Relaxed structures: Zn0.6875Cd0.3125Se/Zn0.5625Cd0.1875Mg0.25S0.3125Se0.6875 on Zn0.75Cd0.25Se(001)

Each layer is strained to the substrate's lattice, and an alloy is one quasirandom cell.

Bulk Zn0.5625Cd0.1875Mg0.25S0.3125Se0.6875, strained in its (001) plane (3 Cd, 4 Mg, 5 S, 11 Se and 9 Zn atoms), relaxed in r2SCAN+rVV10:
32
Lattice="8.1515 0 0 0 8.1515 0 0 0 11.3133" pbc="T T T"
Mg 8.094 4.13 0.648
Cd 8.102 8.129 0.636
Zn 4.126 0.03 0.711
Mg 4.13 4.045 0.746
Se 2.123 0.1 2.104
Se 2.004 3.943 2.14
Se 6.029 0.008 2.251
Se 6.145 4.073 2.3
Zn 1.986 1.993 3.645
Cd 2.049 6.117 3.604
Zn 6.092 6.136 3.634
Zn 6.161 2.018 3.669
S 8.149 1.947 4.95
Se 4.076 2.027 5.008
Se 4.17 6.126 5.127
Se 8.044 6.178 5.081
Zn 8.116 0.081 6.396
Mg 0.002 3.967 6.359
Zn 4.055 4.049 6.406
Zn 4.112 0.03 6.456
S 2.025 0.062 7.593
S 2.081 4.033 7.642
S 6.128 0.018 7.753
Se 6.048 4.068 7.817
Mg 2.094 2.034 9.022
Zn 6.091 1.956 9.089
Cd 2.023 6.144 9.068
Zn 6.142 6.202 9.106
Se 8.119 2.1 10.42
S 8.045 6.073 10.469
Se 4.141 1.974 10.552
Se 4.178 6.179 10.61

A superlattice of the two layers (11 Cd, 6 Mg, 6 S, 42 Se and 31 Zn atoms), relaxed in r2SCAN:
96
Lattice="8.1515 0 0 0 8.1515 0 0 0 34.4643" pbc="T T T"
Zn 8.131 0.093 0.736
Cd 4.094 0.043 0.842
Zn 8.132 3.996 0.783
Zn 4.1 4.042 0.886
Se 1.894 0.014 2.245
Se 2.014 4.064 2.203
Se 6.259 0.02 2.3
Se 6.143 4.053 2.26
Zn 1.993 2.041 3.61
Zn 1.983 6.114 3.589
Zn 6.174 6.113 3.646
Zn 6.156 2.038 3.663
Se 4.058 1.946 4.931
Se 4.054 6.223 4.926
Se 0.017 2.051 5.064
Se 0.031 6.104 5.085
Zn 4.044 0.018 6.432
Zn 0.025 0.019 6.454
Zn 0.025 4.061 6.456
Cd 4.032 4.082 6.451
Se 6.108 0.001 7.78
Se 2.036 0.109 7.893
Se 6.223 4.08 7.875
Se 1.91 3.976 7.991
Zn 1.982 2.026 9.461
Cd 6.167 2.015 9.478
Cd 1.982 6.144 9.458
Cd 6.183 6.142 9.472
Se 3.963 2.134 10.902
Se 4.078 6.011 11.012
Se 0.109 2.01 11.08
Se 0.012 6.132 11.194
Zn 4.049 4.045 12.436
Zn 0.03 0.022 12.543
Cd 4.052 0.029 12.461
Zn 0.028 4.047 12.499
Se 6.085 4.055 13.833
Se 2.069 4.068 13.9
Se 1.959 -0.001 14.029
Se 6.198 0.005 13.962
Zn 2.054 2.063 15.335
Zn 6.105 2.062 15.275
Zn 2.056 6.082 15.337
Zn 6.097 6.078 15.273
Se 8.13 2.133 16.636
Se 4.106 2.004 16.705
Se 8.134 6.009 16.652
Se 4.094 6.148 16.742
Cd 8.107 0.003 18.149
Zn 4.107 0.026 18.16
Mg 4.098 4.051 18.237
Mg 8.119 4.058 18.271
Se 2.135 0.111 19.61
Se 2.036 3.935 19.712
Se 6.004 8.15 19.734
Se 6.105 4.064 19.814
Cd 2.05 6.142 21.124
Zn 6.079 6.136 21.148
Zn 2.002 1.977 21.188
Zn 6.145 2.002 21.173
S 8.14 1.943 22.465
Se 4.084 2.017 22.547
Se 8.037 6.179 22.591
Se 4.167 6.121 22.654
Zn 8.107 0.079 23.919
Mg 0.01 3.97 23.869
Zn 4.056 4.045 23.941
Zn 4.112 0.021 23.986
S 2.02 0.047 25.112
S 2.078 4.015 25.175
S 6.124 0.015 25.277
Se 6.058 4.068 25.345
Mg 2.099 2.004 26.547
Zn 6.088 1.952 26.616
Cd 2.031 6.134 26.597
Zn 6.138 6.207 26.634
Se 8.123 2.067 27.932
S 8.045 6.096 27.987
Se 4.14 1.958 28.086
Se 4.179 6.199 28.152
Mg 8.088 4.126 29.411
Cd 8.111 8.128 29.512
Zn 4.131 0.037 29.607
Mg 4.137 4.047 29.556
Se 1.986 3.953 30.897
Se 2.12 0.114 31.005
Se 6.049 0.01 31.149
Se 6.171 4.069 31.078
Cd 2.033 6.069 32.428
Zn 1.954 2.078 32.477
Zn 6.192 2.07 32.517
Zn 6.131 6.083 32.473
Se 4.065 2.168 33.783
S 0.005 2.051 33.856
Se 4.179 5.994 33.909
Se 8.061 6.111 33.959
